Relaxed point defects in CuMgWMoO8 (P-1)

Each is one defect in a periodic cell, named by the atoms that it adds and removes. Nearby atoms may have rearranged, and its site needn't be the most stable one. Unless it was free, the lattice is the bulk crystal's, which may come from another functional.

One O vacancy (Cu8Mg8Mo8O63W8, net moment 0.2 μB), relaxed in r2SCAN:
95
Lattice="-8.9551 5.6273 0.041 0.1334 5.6971 9.8256 9.5182 -5.5495 -19.5949" pbc="T T T"
O 6.193 -3.426 -17.621
Cu 7.223 -3.641 -15.936
Mo 4.936 -0.925 -15.943
O 6.189 -2.035 -15.236
O 1.51 0.648 -14.981
O 4.073 -0.429 -14.424
O -0.643 2.183 -14.243
Mg 7.406 -1.802 -13.609
W 0.548 1.07 -13.444
O 6.036 -3.443 -12.692
O 6.127 -0.614 -12.659
O 1.694 2.151 -12.653
O 4.119 0.721 -11.965
O -0.569 0.694 -11.896
O -0.549 3.672 -11.794
O 3.657 -1.96 -11.704
Mo 5.049 -0.96 -11.277
Cu -1.878 1.915 -10.964
Mg 2.808 1.985 -10.973
W 0.564 4.75 -10.956
O 6.025 -2.095 -10.289
O 1.764 3.629 -10.194
O 1.453 0.636 -10.059
O 5.454 0.349 -9.913
O -0.455 5.176 -9.449
O -0.77 2.199 -9.304
O 3.87 2.256 -9.231
W 0.423 1.071 -8.556
Mg -1.83 3.849 -8.541
Cu 2.835 3.866 -8.52
Mo 5.035 1.211 -8.331
O 1.539 2.135 -7.704
O -3.049 2.16 -7.733
O 5.77 -0.542 -7.625
O 1.568 5.115 -7.628
O -0.728 0.677 -7.023
O 3.868 0.783 -6.969
O -0.396 6.4 -6.959
O -0.706 3.667 -6.86
O 3.913 3.652 -6.863
Cu -2.009 1.912 -6.076
Mo -4.312 4.612 -6.056
W 0.458 4.731 -6.07
Mg 2.589 1.956 -5.954
O -3.098 3.533 -5.325
O 1.646 3.618 -5.276
O 1.205 0.64 -5.167
O 5.873 0.661 -5.134
O -5.252 5.132 -4.62
O -0.51 5.162 -4.542
O -0.968 2.179 -4.403
O 3.757 2.267 -4.295
Mg -1.912 3.9 -3.7
W 0.23 1.043 -3.643
Mo 5.02 1.135 -3.616
Cu 2.742 3.837 -3.59
O 1.371 2.099 -2.813
O -3.254 5.061 -2.748
O 1.522 5.101 -2.739
O -0.952 0.669 -2.102
O -5.142 6.346 -2.051
O -0.786 3.678 -2.015
Cu -2.102 2.035 -1.273
Mo -4.479 4.638 -1.235
W 0.366 4.733 -1.196
Mg 2.484 1.864 -1.11
O -3.207 3.521 -0.527
O 1.532 3.58 -0.398
O 1.036 0.592 -0.282
O -3.172 6.282 -0.169
O -5.361 5.094 0.254
O -0.617 5.15 0.317
O -1.128 2.152 0.425
O -5.337 7.858 0.598
Mg -2.07 3.886 1.145
W 0.04 1.005 1.228
Cu 2.48 3.683 1.312
Mo -4.067 6.75 1.315
O 1.189 2.066 2.047
O -3.39 5.042 2.138
O 1.362 5.067 2.142
O -5.291 6.319 2.817
O -0.962 3.648 2.85
O -5.347 9.26 2.93
W 0.175 4.71 3.678
Mg -6.634 7.49 3.761
O 1.363 3.571 4.446
O -3.316 6.298 4.672
O -0.796 5.115 5.208
O -5.463 7.903 5.391
Mo -4.287 6.782 6.104
Cu -6.545 9.481 6.16
O -3.098 7.775 6.979
O 1.143 5.072 7.061
O -5.494 9.218 7.819
